Relaxed surfaces of Cu2GeTeS2 (Imm2)

Miller indices refer to the conventional cell with roughly a = 4.0 Å, b = 11.6 Å, c = 5.5 Å. A slab's termination, or an adsorbate's site, needn't be the most stable one. Unless it was free, the lattice is the bulk crystal's, which may come from another functional.

A (010) slab (4 Cu, 2 Ge, 4 S and 2 Te atoms), relaxed in r2SCAN+rVV10:
12
Lattice="3.9158 0 0 0 5.5229 0 0 0 24.1858" pbc="T T F"
S 1.958 4.323 7.252
Cu 0 5.253 7.6
Ge 1.958 3.32 9.231
Te 0 1.6 9.257
S 1.958 4.412 11.193
Cu 0 0.065 11.351
Cu 1.958 2.826 12.835
S 0 1.651 12.993
Te 1.958 4.361 14.928
Ge 0 0.558 14.955
Cu 1.958 2.491 16.586
S 0 1.562 16.933

A (010) slab with H added as an adsorbate (8 Cu, 4 Ge, 1 H, 8 S and 4 Te atoms, net moment 0.6 μB), relaxed in r2SCAN+rVV10 with the first 16 atoms held:
25
Lattice="3.9158 5.5229 0 -3.9158 5.5229 0 0 0 24.1858" pbc="T T F"
S -1.958 4.323 6.002
S 1.958 4.323 6.002
Cu 0 5.253 6.35
Cu 0 10.776 6.35
Te 0 1.6 8.007
Ge -1.958 3.32 7.981
Ge 1.958 3.32 7.981
Te 0 7.123 8.007
S -1.958 4.412 9.943
S 1.958 4.412 9.943
Cu 0 0.065 10.101
Cu 0 5.588 10.101
Cu -1.958 2.826 11.585
Cu 1.958 2.826 11.585
S 0 1.651 11.743
S 0 7.174 11.743
Te 2.035 4.346 13.659
Ge 0.021 6 13.685
Te -2.05 4.447 13.763
Ge -0.134 0.881 13.915
Cu -1.502 2.473 15.421
S 0.256 7.183 15.549
Cu -1.732 8.201 15.617
S 0.287 2.752 16.776
H 0.302 1.527 17.337

A (010) slab (8 Cu, 4 Ge, 8 S and 4 Te atoms), relaxed in r2SCAN+rVV10 with the first 16 atoms held:
24
Lattice="3.9158 5.5229 0 -3.9158 5.5229 0 0 0 24.1858" pbc="T T F"
S -1.958 4.323 6.002
S 1.958 4.323 6.002
Cu 0 5.253 6.35
Cu 0 10.776 6.35
Te 0 1.6 8.007
Ge -1.958 3.32 7.981
Ge 1.958 3.32 7.981
Te 0 7.123 8.007
S -1.958 4.412 9.943
S 1.958 4.412 9.943
Cu 0 0.065 10.101
Cu 0 5.588 10.101
Cu -1.958 2.826 11.585
Cu 1.958 2.826 11.585
S 0 1.651 11.743
S 0 7.174 11.743
Ge -0.001 0.56 13.706
Te -1.959 4.364 13.676
Te 1.957 4.365 13.674
Ge -0.002 6.083 13.707
Cu -1.955 8.02 15.33
Cu 1.958 8.016 15.331
S 0.001 1.566 15.683
S 0 7.085 15.686

A (010) slab (8 Cu, 4 Ge, 8 S and 4 Te atoms), relaxed in HSE06+D4 with the first 16 atoms held:
24
Lattice="3.9158 5.5229 0 -3.9158 5.5229 0 0 0 24.1858" pbc="T T F"
S -1.958 4.323 6.002
S 1.958 4.323 6.002
Cu 0 5.253 6.35
Cu 0 10.776 6.35
Te 0 1.6 8.007
Ge -1.958 3.32 7.981
Ge 1.958 3.32 7.981
Te 0 7.123 8.007
S -1.958 4.412 9.943
S 1.958 4.412 9.943
Cu 0 0.065 10.101
Cu 0 5.588 10.101
Cu -1.958 2.826 11.585
Cu 1.958 2.826 11.585
S 0 1.651 11.743
S 0 7.174 11.743
Ge 0 0.579 13.682
Te -1.958 4.418 13.65
Te 1.958 4.418 13.65
Ge 0 6.102 13.682
Cu -1.958 8.072 15.333
Cu 1.958 8.072 15.333
S 0 1.565 15.644
S 0 7.088 15.644

A (010) slab with H added as an adsorbate (8 Cu, 4 Ge, 1 H, 8 S and 4 Te atoms, net moment 1 μB), relaxed in HSE06+D4 with the first 16 atoms held:
25
Lattice="3.9158 5.5229 0 -3.9158 5.5229 0 0 0 24.1858" pbc="T T F"
S -1.958 4.323 6.002
S 1.958 4.323 6.002
Cu 0 5.253 6.35
Cu 0 10.776 6.35
Te 0 1.6 8.007
Ge -1.958 3.32 7.981
Ge 1.958 3.32 7.981
Te 0 7.123 8.007
S -1.958 4.412 9.943
S 1.958 4.412 9.943
Cu 0 0.065 10.101
Cu 0 5.588 10.101
Cu -1.958 2.826 11.585
Cu 1.958 2.826 11.585
S 0 1.651 11.743
S 0 7.174 11.743
Te 2.007 4.402 13.625
Te -2.036 4.458 13.689
Ge 0.004 6.028 13.661
Ge -0.077 0.837 13.873
Cu -1.727 2.576 15.496
S 0.117 7.156 15.544
Cu -1.875 8.218 15.567
S 0.139 2.718 16.724
H 0.156 1.486 17.262
